Relaxed structures: Ag3Te2

Films of Ag3Te2 were cut with (001) or (101) faces. Each has the bulk's composition, and bare surfaces. The in-plane lattice was held at the bulk's, and all atoms relaxed.

The (001) surface of Ag3Te2 (P-421m), 10.2 Å film, relaxed in PBEsol (our DFT code):
20
Lattice="6.9886 0 0 0 6.9886 0 0 0 20.9913" pbc="T T F"
Te 1.65 1.845 6.397
Te 5.339 5.144 6.397
Ag 6.025 2.531 7.127
Ag 0.963 4.457 7.127
Ag 0 0 7.876
Ag 3.494 3.494 7.876
Ag 2.391 1.104 8.967
Ag 4.598 5.885 8.967
Te 5.069 1.575 9.504
Te 1.92 5.414 9.504
Te 1.575 1.92 11.487
Te 5.414 5.069 11.487
Ag 5.885 2.391 12.024
Ag 1.104 4.598 12.024
Ag 0 0 13.115
Ag 3.494 3.494 13.115
Ag 2.531 0.963 13.865
Ag 4.457 6.025 13.865
Te 5.144 1.65 14.595
Te 1.845 5.339 14.595

The (101) surface of Ag3Te2 (P-421m), 8.3 Å film, relaxed in PBEsol (our DFT code):
20
Lattice="6.9886 0 0 0 8.6616 0 0 0 19.3717" pbc="T T F"
Te 1.754 0.363 6.121
Te 1.755 5.079 6.121
Ag 1.631 2.722 7.591
Ag 6.735 0.563 7.895
Ag 3.725 0.771 7.912
Ag 3.727 4.671 7.909
Ag 6.738 4.88 7.897
Ag 1.888 7.053 8.06
Te 5.113 7.052 8.62
Te 5.371 2.722 8.964
Te 1.877 2.716 10.407
Te 1.619 7.048 10.752
Ag 5.382 7.046 11.312
Ag 3.243 0.558 11.474
Ag 0.233 0.767 11.462
Ag 0.231 4.667 11.46
Ag 3.241 4.875 11.476
Ag 5.125 2.716 11.781
Te 5.249 0.359 13.251
Te 5.249 5.075 13.251

The (101) surface of Ag3Te2 (P-421m), 8.3 Å film, relaxed in r2SCAN (VASP) (doubtful: this method may have relaxed the cell to another structure than the given one):
20
Lattice="7.13 0 0 0 8.8024 0 0 0 19.3717" pbc="T T F"
Te 1.784 0.363 6.096
Te 1.783 5.164 6.097
Ag 1.77 2.764 7.591
Ag 3.823 0.693 7.843
Ag 6.87 0.671 7.841
Ag 3.822 4.835 7.845
Ag 6.868 4.857 7.84
Ag 1.802 7.165 8.063
Te 5.335 7.165 8.569
Te 5.359 2.763 8.905
Te 1.794 2.763 10.467
Te 1.77 7.163 10.803
Ag 5.367 7.164 11.309
Ag 0.257 0.692 11.527
Ag 3.303 0.67 11.532
Ag 0.258 4.834 11.529
Ag 3.305 4.856 11.531
Ag 5.335 2.763 11.78
Te 5.348 0.363 13.275
Te 5.348 5.163 13.275
